Relaxed point defects in Ta2O5 (C2/c)

Each is one defect in a periodic cell, named by the atoms that it adds and removes. Nearby atoms may have rearranged, and its site needn't be the most stable one. Unless it was free, the lattice is the bulk crystal's, which may come from another functional.

Li in place of one Ta atom (LiO50Ta19, charge -4), loosely relaxed in r2SCAN:
70
Lattice="6.4098 -7.3002 0.0262 -7.7545 -2.4334 5.342 -5.0652 -7.3002 -5.3944" pbc="T T T"
Ta -0.624 -13.477 -4.131
O -5.468 -6.959 -4.035
Li -3.685 -6.105 -3.959
Ta -3.635 -11.028 -3.919
O -1.785 -14.958 -3.365
O -1.779 -10.085 -3.407
O -4.304 -9.457 -2.851
O 2.09 -11.849 -2.841
O -7.152 -9.994 -2.575
O -0.735 -12.457 -2.535
O -0.758 -7.585 -2.538
O -3.26 -11.79 -2.057
O 3.141 -9.363 -2.001
O -3.262 -6.966 -1.883
Ta -1.455 -11.005 -1.475
Ta -7.845 -8.491 -1.465
Ta -1.539 -6.063 -1.511
O -6.088 -12.619 -1.377
O 0.307 -10.216 -1.367
Ta 2.088 -10.959 -1.339
Ta -4.283 -8.47 -1.306
O -6.078 -7.78 -1.338
O 0.313 -5.39 -1.326
Ta -4.39 -13.549 -1.151
Ta 2.073 -6.041 -1.224
O -8.825 -11.853 -0.759
O -2.421 -14.243 -0.682
O -2.461 -9.387 -0.698
O 3.954 -6.945 -0.671
O -2.466 -4.501 -0.688
O -5.01 -14.941 -0.284
O -4.957 -9.979 -0.15
O 1.464 -7.6 -0.156
O -4.967 -5.118 -0.145
O 1.431 -2.712 -0.115
O -7.841 -14.338 0.11
O -1.428 -11.874 0.144
O -7.804 -9.452 0.102
O -1.426 -7.007 0.137
O -1.447 -2.165 0.106
O -10.259 -10.174 0.572
O -3.953 -12.508 0.669
O -3.965 -7.631 0.7
O 2.398 -5.209 0.652
O -3.941 -2.758 0.728
Ta -8.59 -10.94 1.21
Ta -2.106 -8.506 1.193
Ta -8.542 -6.11 1.236
Ta -2.151 -3.647 1.236
O -6.746 -11.654 1.272
O -0.336 -9.236 1.343
O -6.74 -6.784 1.324
O -0.364 -4.357 1.327
Ta -4.998 -10.954 1.407
Ta -4.981 -6.057 1.438
Ta 1.439 -8.503 1.462
O -3.126 -10.056 1.986
O -9.407 -7.587 2.039
O -3.105 -5.214 1.982
O -5.645 -9.463 2.533
O 0.79 -6.998 2.505
O -5.598 -4.598 2.579
O -2.114 -7.571 2.796
O -8.499 -5.085 2.781
O -4.628 -6.967 3.354
O -4.612 -2.083 3.359
Ta -2.791 -10.909 3.914
Ta -2.759 -6.076 3.94
O -1.015 -10.209 4
Ta -5.662 -3.595 4.205

Li in place of one Ta atom (LiO50Ta19, charge -2), loosely relaxed in r2SCAN:
70
Lattice="6.4098 -7.3002 0.0262 -7.7545 -2.4334 5.342 -5.0652 -7.3002 -5.3944" pbc="T T T"
Ta -0.643 -13.47 -4.146
Li -3.717 -6.3 -4.095
O -5.477 -6.936 -4.046
Ta -3.615 -10.998 -3.938
O -1.802 -14.962 -3.374
O -1.754 -10.063 -3.384
O 2.835 -11.837 -2.865
O -4.295 -9.467 -2.847
O -7.173 -9.985 -2.563
O -0.794 -7.452 -2.636
O -0.712 -12.483 -2.524
O -3.205 -11.795 -2.054
O 3.132 -9.335 -1.963
O -3.26 -6.99 -1.835
Ta -1.463 -10.992 -1.543
O 0.433 -10.356 -1.501
Ta -7.84 -8.459 -1.482
O -6.112 -12.613 -1.391
Ta -1.542 -6.136 -1.384
O 0.275 -5.366 -1.381
Ta -4.29 -8.492 -1.29
O -6.076 -7.773 -1.343
Ta 2.199 -10.917 -1.171
Ta 2.039 -6.025 -1.22
Ta -4.428 -13.542 -1.136
O -8.837 -11.844 -0.769
O -2.424 -9.398 -0.696
O 3.935 -6.942 -0.672
O -2.458 -14.254 -0.633
O -2.418 -4.53 -0.591
O -5.054 -14.933 -0.285
O 1.434 -7.588 -0.162
O -4.944 -5.178 -0.199
O -4.957 -9.986 -0.139
O 1.437 -2.721 -0.136
O -7.861 -14.321 0.124
O -7.795 -9.444 0.077
O -1.445 -2.18 0.148
O -1.415 -11.82 0.168
O -1.4 -7.035 0.2
O -10.277 -10.173 0.529
O -3.967 -12.474 0.639
O 2.396 -5.206 0.649
O -3.951 -2.795 0.606
O -3.96 -7.661 0.721
Ta -8.592 -10.904 1.149
Ta -2.133 -8.582 1.249
Ta -8.536 -5.944 1.176
O -6.764 -11.665 1.286
O -0.334 -9.258 1.329
O -6.812 -6.793 1.317
Ta -2.088 -3.691 1.289
Ta -5.036 -10.934 1.433
Ta -5.011 -6.099 1.424
O -0.33 -4.391 1.368
Ta 1.408 -8.46 1.478
O -3.132 -10.088 2.009
O -3.132 -5.221 1.98
O -9.919 -7.36 2.187
O -5.662 -9.443 2.529
O 0.762 -6.994 2.501
O -5.615 -4.613 2.525
O -2.123 -7.594 2.813
O -8.522 -5.089 2.799
O -4.65 -6.965 3.34
O -4.619 -2.093 3.314
Ta -2.778 -6.087 3.934
Ta -2.796 -10.904 3.975
O -1.015 -10.22 3.991
Ta -5.66 -3.606 4.149

Li in place of one Ta atom (LiO50Ta19), loosely relaxed in r2SCAN:
70
Lattice="6.4098 -7.3002 0.0262 -7.7545 -2.4334 5.342 -5.0652 -7.3002 -5.3944" pbc="T T T"
O 1.012 -14.182 -4.361
Ta -0.842 -13.338 -4.126
Ta -3.643 -10.864 -4.014
Li -3.453 -6.151 -3.729
O -1.774 -14.9 -3.357
O -1.761 -10.074 -3.391
O 2.103 -11.891 -2.886
O -4.259 -9.398 -2.889
O -0.739 -12.428 -2.538
O -7.158 -9.981 -2.543
O -0.72 -7.57 -2.489
O -3.262 -11.75 -2.09
O 3.143 -9.388 -2.005
O -3.227 -6.952 -1.859
Ta -7.809 -8.488 -1.45
Ta -1.34 -10.854 -1.441
O -6.057 -7.72 -1.432
Ta -1.467 -6.062 -1.441
Ta -4.117 -13.199 -1.315
O -5.984 -12.802 -1.257
Ta 2.147 -11.062 -1.346
O 0.395 -10.188 -1.318
Ta -4.271 -8.426 -1.295
Ta 2.085 -6.047 -1.268
O 0.345 -5.34 -1.289
O -8.801 -11.823 -0.779
O -2.429 -9.369 -0.703
O 3.939 -6.931 -0.689
O -2.444 -4.484 -0.662
O -2.572 -14.299 -0.624
O -6.135 -16.201 -0.278
O -4.948 -9.999 -0.214
O -4.952 -5.159 -0.163
O 1.397 -2.699 -0.23
O 1.462 -7.538 -0.1
O -7.869 -14.288 0.143
O -1.481 -11.904 0.063
O -7.773 -9.41 0.127
O -1.46 -2.139 0.129
O -1.421 -6.994 0.196
O -10.235 -10.161 0.579
O -3.984 -12.561 0.673
O -3.967 -7.653 0.696
O 2.466 -5.184 0.705
O -3.933 -2.751 0.745
Ta -2.108 -8.516 1.221
O -6.75 -11.65 1.253
Ta -8.562 -10.889 1.251
O -6.733 -6.765 1.313
Ta -8.521 -6.082 1.297
Ta -2.134 -3.647 1.262
Ta -5.014 -10.94 1.356
O -0.338 -9.254 1.365
Ta 1.437 -8.548 1.44
Ta -4.964 -6.077 1.435
O -0.328 -4.32 1.377
O -3.144 -10.061 1.973
O -3.08 -5.214 2.007
O -9.399 -7.546 2.094
O -5.665 -9.472 2.513
O -5.587 -4.553 2.537
O 0.785 -7.068 2.663
O -2.102 -7.604 2.843
O -8.384 -4.976 2.798
O -4.611 -6.95 3.365
O -4.591 -2.054 3.366
Ta -2.948 -10.966 3.91
Ta -2.718 -6.111 3.925
O -1.006 -10.058 4.205
Ta -5.458 -3.632 4.163

Li in place of one Ta atom (LiO50Ta19, charge +2), loosely relaxed in r2SCAN:
70
Lattice="6.4098 -7.3002 0.0262 -7.7545 -2.4334 5.342 -5.0652 -7.3002 -5.3944" pbc="T T T"
O 1.187 -13.689 -4.17
Ta -0.946 -13.371 -4.085
Ta -3.573 -10.774 -3.955
Li -3.165 -6.53 -3.709
O -1.753 -10.102 -3.362
O -1.785 -14.929 -3.34
O -4.284 -9.351 -2.894
O -0.773 -12.437 -2.523
O -7.167 -9.999 -2.542
O -0.796 -7.574 -2.534
O -3.265 -11.752 -2.02
O 3.114 -9.482 -2.011
O -3.286 -6.931 -1.833
Ta -1.377 -10.899 -1.37
O 0.431 -10.271 -1.37
Ta -7.84 -8.523 -1.431
O -6.085 -7.752 -1.415
Ta -1.481 -6.093 -1.43
O -6.051 -12.741 -1.274
Ta 2.09 -6.057 -1.263
O 0.333 -5.383 -1.301
Ta -4.182 -13.177 -1.232
Ta -4.305 -8.428 -1.24
Ta 2.195 -10.776 -0.875
O -8.814 -11.851 -0.773
O -2.582 -14.3 -0.655
O -2.437 -9.387 -0.692
O 3.963 -6.954 -0.643
O -2.45 -4.471 -0.621
O -5.147 -15.071 -0.167
O -4.945 -10.022 -0.171
O -4.942 -5.172 -0.224
O 1.429 -2.767 -0.237
O 1.466 -7.526 -0.059
O -7.899 -14.274 0.108
O -1.49 -11.924 0.129
O -7.787 -9.437 0.149
O -1.449 -7.008 0.204
O -1.459 -2.141 0.17
O -10.237 -10.261 0.536
O -6.097 -14.879 0.692
O -4.007 -12.584 0.694
O -3.983 -7.674 0.712
O 2.515 -5.165 0.718
O -3.999 -2.732 0.764
Ta -8.521 -10.951 1.218
Ta -2.157 -8.512 1.249
O -6.733 -11.72 1.287
O -0.365 -9.261 1.338
O -6.77 -6.82 1.297
Ta -8.576 -6.162 1.309
Ta -1.944 -3.67 1.282
Ta -5.013 -10.95 1.417
Ta -5.037 -6.077 1.414
O -0.233 -4.385 1.442
Ta 1.306 -8.418 1.552
O -3.157 -10.095 2.028
O -3.051 -5.21 1.971
O -9.559 -7.583 2.097
O -5.692 -9.5 2.544
O -5.568 -4.589 2.5
O 0.717 -6.991 2.648
O -8.496 -5.106 2.815
O -2.093 -7.624 2.867
O -4.62 -6.967 3.33
O -4.626 -2.054 3.354
Ta -2.777 -6.01 3.798
Ta -2.759 -10.903 3.919
O -1.004 -10.216 4.057
Ta -5.624 -3.596 4.131

Li in place of one Ta atom (LiO50Ta19, charge -3, atomic moments summing to 0.8 μB), loosely relaxed in r2SCAN:
70
Lattice="6.4098 -7.3002 0.0262 -7.7545 -2.4334 5.342 -5.0652 -7.3002 -5.3944" pbc="T T T"
Ta -0.643 -13.475 -4.128
Ta -3.624 -10.983 -3.959
O -5.49 -6.966 -4.034
Li -3.715 -6.189 -3.92
O -1.827 -14.944 -3.361
O -1.787 -10.088 -3.4
O 2.1 -11.861 -2.888
O -4.299 -9.47 -2.846
O -7.164 -9.981 -2.594
O -0.749 -12.444 -2.538
O -0.759 -7.595 -2.542
O -3.275 -11.806 -2.043
O 3.145 -9.379 -2.006
O -3.261 -6.977 -1.877
Ta -1.399 -10.967 -1.465
Ta -7.848 -8.477 -1.465
Ta -1.527 -6.081 -1.514
O -6.086 -12.608 -1.405
Ta 2.129 -10.997 -1.367
O 0.346 -10.217 -1.353
Ta -4.322 -13.336 -1.251
Ta -4.283 -8.477 -1.296
O -6.077 -7.787 -1.341
O 0.315 -5.388 -1.316
Ta 2.073 -6.03 -1.214
O -8.837 -11.86 -0.761
O -2.431 -14.235 -0.691
O -2.451 -9.392 -0.701
O 3.942 -6.952 -0.667
O -2.463 -4.509 -0.693
O -4.993 -14.812 -0.156
O -4.963 -5.139 -0.173
O 1.413 -2.723 -0.152
O -4.952 -9.99 -0.143
O 1.442 -7.57 -0.11
O -7.833 -14.343 0.105
O -1.445 -11.874 0.131
O -7.815 -9.449 0.099
O -1.424 -7.012 0.145
O -1.451 -2.179 0.097
O -10.276 -10.181 0.56
O -3.979 -12.534 0.661
O -3.963 -7.642 0.701
O 2.401 -5.201 0.666
O -3.95 -2.776 0.711
Ta -8.596 -10.932 1.194
Ta -2.104 -8.508 1.199
Ta -8.529 -6.118 1.237
Ta -2.121 -3.661 1.235
O -6.756 -11.658 1.265
O -0.335 -9.244 1.348
O -6.733 -6.787 1.32
O -0.345 -4.369 1.34
Ta -5.014 -10.945 1.428
Ta 1.458 -8.566 1.439
Ta -4.971 -6.058 1.418
O -3.136 -10.057 1.991
O -3.105 -5.217 1.973
O -9.393 -7.586 2.05
O -5.666 -9.474 2.552
O 0.731 -7.091 2.634
O -5.6 -4.595 2.554
O -2.109 -7.575 2.808
O -8.49 -5.068 2.767
O -4.626 -6.964 3.355
O -4.615 -2.088 3.366
Ta -2.783 -10.906 3.911
Ta -2.776 -6.086 3.935
O -1.008 -10.187 4.015
Ta -5.657 -3.597 4.174

Li in place of one Ta atom (LiO50Ta19, charge -1, atomic moments summing to 0.8 μB), loosely relaxed in r2SCAN:
70
Lattice="6.4098 -7.3002 0.0262 -7.7545 -2.4334 5.342 -5.0652 -7.3002 -5.3944" pbc="T T T"
O 1.05 -13.907 -4.284
Ta -0.907 -13.316 -4.123
Ta -3.651 -10.857 -4
Li -3.351 -6.164 -3.699
O -1.763 -14.917 -3.367
O -1.774 -10.093 -3.381
O 2.144 -11.862 -2.871
O -4.277 -9.395 -2.881
O -7.155 -9.995 -2.552
O -0.775 -12.431 -2.524
O -0.743 -7.606 -2.518
O -3.287 -11.759 -2.073
O 3.159 -9.369 -2.015
O -3.235 -6.966 -1.852
Ta -7.821 -8.518 -1.463
Ta -1.459 -6.092 -1.454
Ta 2.188 -11.008 -1.352
Ta -1.345 -10.856 -1.42
O -6.068 -7.745 -1.414
Ta -4.148 -13.216 -1.322
O -6.004 -12.81 -1.261
O 0.394 -10.202 -1.315
Ta -4.279 -8.439 -1.267
Ta 2.101 -6.066 -1.287
O 0.349 -5.372 -1.304
O -8.804 -11.816 -0.788
O -2.585 -14.321 -0.657
O -2.432 -9.375 -0.705
O 3.948 -6.929 -0.682
O -2.418 -4.491 -0.674
O -4.927 -10.017 -0.182
O -4.927 -5.142 -0.17
O 1.429 -2.734 -0.227
O 1.469 -7.554 -0.114
O -1.489 -11.917 0.074
O -7.787 -9.423 0.125
O -1.428 -2.127 0.135
O -5.912 -15.679 0.159
O -7.978 -14.244 0.151
O -1.413 -7.008 0.188
O -10.255 -10.197 0.558
O -3.997 -12.602 0.655
O -3.958 -7.658 0.697
O 2.418 -5.201 0.717
O -3.922 -2.753 0.738
Ta -8.575 -10.927 1.206
Ta -2.119 -8.506 1.248
Ta -2.123 -3.65 1.239
O -6.748 -11.662 1.253
O -0.337 -9.252 1.328
O -6.727 -6.785 1.287
Ta -8.534 -6.139 1.268
Ta -4.998 -10.985 1.392
Ta 1.429 -8.559 1.429
Ta -4.972 -6.052 1.423
O -0.328 -4.336 1.38
O -3.135 -10.073 1.97
O -3.067 -5.217 1.988
O -9.388 -7.624 2.062
O -5.67 -9.481 2.5
O -5.573 -4.578 2.527
O 0.784 -7.071 2.635
O -8.5 -5.094 2.779
O -2.111 -7.601 2.851
O -4.617 -6.964 3.351
O -4.601 -2.06 3.352
Ta -2.795 -10.91 3.913
Ta -2.766 -6.072 3.94
O -0.997 -10.241 3.967
Ta -5.616 -3.57 4.136

Li in place of one Ta atom (LiO50Ta19, charge +1, atomic moments summing to 0.9 μB), loosely relaxed in r2SCAN:
70
Lattice="6.4098 -7.3002 0.0262 -7.7545 -2.4334 5.342 -5.0652 -7.3002 -5.3944" pbc="T T T"
O 1.199 -13.655 -4.138
Ta -0.9 -13.33 -4.122
Ta -3.569 -10.828 -3.973
Li -3.181 -6.536 -3.719
O -1.774 -14.917 -3.365
O -1.76 -10.103 -3.379
O -4.277 -9.381 -2.888
O -0.786 -12.43 -2.53
O -7.167 -9.991 -2.546
O -0.793 -7.574 -2.545
O -3.271 -11.749 -1.998
O 3.108 -9.487 -2.014
O -3.28 -6.942 -1.841
Ta -1.387 -10.903 -1.379
O 0.426 -10.274 -1.384
Ta -7.837 -8.494 -1.446
O -6.075 -7.753 -1.416
Ta -1.492 -6.096 -1.438
O -6.05 -12.743 -1.27
Ta -4.299 -8.447 -1.258
O 0.324 -5.383 -1.303
Ta -4.206 -13.182 -1.222
Ta 2.079 -6.058 -1.25
Ta 2.188 -10.777 -0.881
O -8.812 -11.805 -0.802
O -2.548 -14.275 -0.662
O -2.435 -9.383 -0.697
O 3.95 -6.963 -0.651
O -2.466 -4.478 -0.636
O -4.944 -10.018 -0.163
O -4.945 -5.165 -0.227
O 1.438 -2.77 -0.231
O -5.022 -15.092 -0.144
O 1.448 -7.566 -0.09
O -8.035 -14.265 0.089
O -1.48 -11.906 0.134
O -7.795 -9.424 0.133
O -1.446 -7.011 0.194
O -1.476 -2.164 0.16
O -10.242 -10.27 0.544
O -4 -12.577 0.695
O -3.978 -7.67 0.709
O 2.428 -5.224 0.745
O -5.93 -14.857 0.796
O -4.004 -2.741 0.76
Ta -8.529 -10.947 1.2
O -6.736 -11.712 1.276
Ta -2.154 -8.51 1.257
O -6.758 -6.809 1.3
Ta -8.564 -6.16 1.302
Ta -1.971 -3.699 1.305
Ta -5.016 -10.951 1.423
O -0.356 -9.239 1.352
Ta -5.013 -6.072 1.419
O -0.25 -4.385 1.444
Ta 1.328 -8.398 1.55
O -3.155 -10.093 2.025
O -3.077 -5.211 1.969
O -9.535 -7.587 2.09
O -5.581 -4.582 2.502
O -5.69 -9.503 2.55
O 0.723 -6.981 2.643
O -8.496 -5.102 2.81
O -2.108 -7.605 2.857
O -4.645 -6.967 3.321
O -4.625 -2.042 3.356
Ta -2.76 -10.913 3.929
Ta -2.8 -6.051 3.89
O -1.008 -10.224 4.067
Ta -5.616 -3.589 4.129
